Relaxed structures: P-3m1 CaI2(0001) on I4/m Ga2Te5(100)

6 cells of CaI2(0001) on 2 of Ga2Te5(100), with [1-100] along [010]; the film is strained by +3.5% and +2.3% in the plane and −2.6% along its normal. The learned potential PET-MAD placed the film on the substrate, for up to three pairs of terminations. DFT then relaxed up to 6 Å on each side of the interface, with the rest of the substrate held and the rest of the film rigid, and the same atoms of each slab alone.

The interface (18 Ca, 24 Ga, 36 I and 60 Te atoms), relaxed in r2SCAN+rVV10:
138
Lattice="0 8.0161 0 -13.7225 0 0 0 0 57.6" pbc="T T F"
Te -10.294 1.285 7.239
Te -3.433 1.285 7.239
Te -6.863 6.47 7.158
Te -0.002 6.47 7.158
Ga -12.055 7.83 8.564
Ga -8.532 7.83 8.566
Ga -5.193 7.83 8.564
Ga -1.67 7.83 8.566
Te -10.29 3.82 8.842
Te -3.429 3.82 8.842
Te -6.862 1.382 9.951
Te -0.001 1.382 9.951
Te -10.294 6.614 10.162
Te -3.432 6.614 10.162
Te -6.862 5.334 11.113
Te -0.001 5.334 11.113
Te -10.293 2.45 11.254
Te -3.432 2.45 11.254
Te -6.861 0 12.601
Te 0 0 12.601
Ga -12.007 4.008 12.601
Ga -8.577 4.008 12.601
Ga -5.146 4.008 12.601
Ga -1.715 4.008 12.601
Te -10.292 5.493 13.965
Te -3.431 5.493 13.965
Te -6.861 2.644 14.086
Te 0 2.644 14.086
Te -10.292 1.364 15.124
Te -3.431 1.364 15.124
Te -6.861 6.531 15.246
Te 0 6.531 15.246
Ga -12.007 0 16.609
Ga -8.577 0 16.609
Ga -5.146 0 16.609
Ga -1.715 0 16.609
Te -10.292 4.008 16.609
Te -3.431 4.008 16.609
Te -6.861 1.485 17.973
Te 0 1.485 17.973
Te -10.292 6.652 18.094
Te -3.431 6.652 18.094
Te -6.861 5.372 19.132
Te 0 5.372 19.132
Te -10.292 2.523 19.254
Te -3.431 2.523 19.254
Te -6.861 0 20.617
Te 0 0 20.617
Ga -12.007 4.008 20.617
Ga -8.577 4.008 20.617
Ga -5.146 4.008 20.617
Ga -1.715 4.008 20.617
Te -10.292 5.493 21.981
Te -3.431 5.493 21.981
Te -6.861 2.644 22.102
Te 0 2.644 22.102
Te -10.292 1.364 23.14
Te -3.431 1.364 23.14
Te -6.861 6.531 23.262
Te 0 6.531 23.262
Ga -12.007 0 24.625
Ga -8.577 0 24.625
Ga -5.146 0 24.625
Ga -1.715 0 24.625
Te -10.292 4.008 24.625
Te -3.431 4.008 24.625
Te -13.72 1.541 25.985
Te -6.862 1.541 25.991
Te -10.292 6.691 26.115
Te -3.43 6.689 26.123
Te -6.831 5.399 27.073
Te -0.021 5.383 27.053
Te -10.284 2.626 27.281
Te -3.433 2.604 27.289
Te -13.696 0.173 28.388
Te -6.881 0.178 28.399
Ga -11.95 4.211 28.636
Ga -8.629 4.218 28.648
Ga -5.099 4.159 28.695
Ga -1.75 4.152 28.678
Te -10.298 5.7 29.947
Te -13.664 2.682 29.982
Te -6.914 2.703 30.003
Te -3.414 5.51 30.103
I -10.103 3.674 33.448
I -12.438 7.786 33.394
I -7.778 7.772 33.377
I -5.486 3.792 33.538
I -3.235 7.859 33.513
I -1.003 3.816 33.558
Ca -10.105 6.411 35.048
Ca -12.392 2.418 35.173
Ca -7.814 2.409 35.16
Ca -5.526 6.464 35.187
Ca -0.959 6.476 35.212
Ca -3.245 2.459 35.287
I -10.101 1.017 36.832
I -12.35 5.109 36.845
I -7.85 5.104 36.834
I -5.565 1.085 36.922
I -0.923 1.101 36.935
I -3.25 5.154 36.94
I -10.099 3.721 40.292
I -5.525 3.721 40.292
I -0.951 3.721 40.292
I -12.386 7.729 40.292
I -7.812 7.729 40.292
I -3.238 7.729 40.292
Ca -12.386 2.381 42.017
Ca -7.812 2.381 42.017
Ca -3.238 2.381 42.017
Ca -10.099 6.389 42.017
Ca -5.525 6.389 42.017
Ca -0.951 6.389 42.017
I -10.099 1.04 43.74
I -5.525 1.04 43.74
I -0.951 1.04 43.74
I -12.386 5.048 43.74
I -7.812 5.048 43.74
I -3.238 5.048 43.74
I -10.106 3.701 47.084
I -5.532 3.701 47.084
I -0.958 3.701 47.084
I -12.393 7.709 47.084
I -7.819 7.709 47.084
I -3.245 7.709 47.084
Ca -12.393 2.362 48.8
Ca -7.819 2.362 48.8
Ca -3.244 2.362 48.8
Ca -10.106 6.37 48.8
Ca -5.531 6.37 48.8
Ca -0.957 6.37 48.8
I -10.104 1.018 50.503
I -5.53 1.018 50.503
I -0.956 1.018 50.503
I -12.391 5.026 50.503
I -7.817 5.026 50.503
I -3.243 5.026 50.503

The strained slab of P-3m1 CaI2(0001) alone (18 Ca and 36 I atoms), relaxed in r2SCAN+rVV10:
54
Lattice="0 8.0161 0 -13.7225 0 0 0 0 30.24" pbc="T T F"
I -10.091 3.761 6.639
I -5.515 3.758 6.643
I -0.943 3.759 6.642
I -12.379 7.769 6.636
I -7.806 7.768 6.638
I -3.23 7.767 6.64
Ca -7.806 2.419 8.348
Ca -10.092 6.428 8.348
Ca -0.943 6.427 8.349
Ca -12.376 2.416 8.351
Ca -3.229 2.416 8.355
Ca -5.515 6.43 8.351
I -10.088 1.079 10.068
I -5.518 1.07 10.066
I -0.941 1.076 10.069
I -12.379 5.087 10.065
I -7.806 5.085 10.063
I -3.227 5.087 10.068
I -10.09 3.728 13.393
I -5.516 3.728 13.393
I -0.942 3.728 13.393
I -12.377 7.736 13.393
I -7.803 7.736 13.393
I -3.229 7.736 13.393
Ca -12.377 2.387 15.118
Ca -7.803 2.387 15.118
Ca -3.228 2.387 15.118
Ca -10.09 6.395 15.118
Ca -5.515 6.395 15.118
Ca -0.941 6.395 15.118
I -10.09 1.047 16.841
I -5.516 1.047 16.841
I -0.941 1.047 16.841
I -12.377 5.055 16.841
I -7.803 5.055 16.841
I -3.229 5.055 16.841
I -10.097 3.707 20.185
I -5.523 3.707 20.185
I -0.948 3.707 20.185
I -12.384 7.715 20.185
I -7.81 7.715 20.185
I -3.236 7.715 20.185
Ca -12.383 2.368 21.901
Ca -7.809 2.368 21.901
Ca -3.235 2.368 21.901
Ca -10.096 6.376 21.901
Ca -5.522 6.376 21.901
Ca -0.948 6.376 21.901
I -10.095 1.024 23.604
I -5.521 1.024 23.604
I -0.947 1.024 23.604
I -12.382 5.032 23.604
I -7.808 5.032 23.604
I -3.234 5.032 23.604
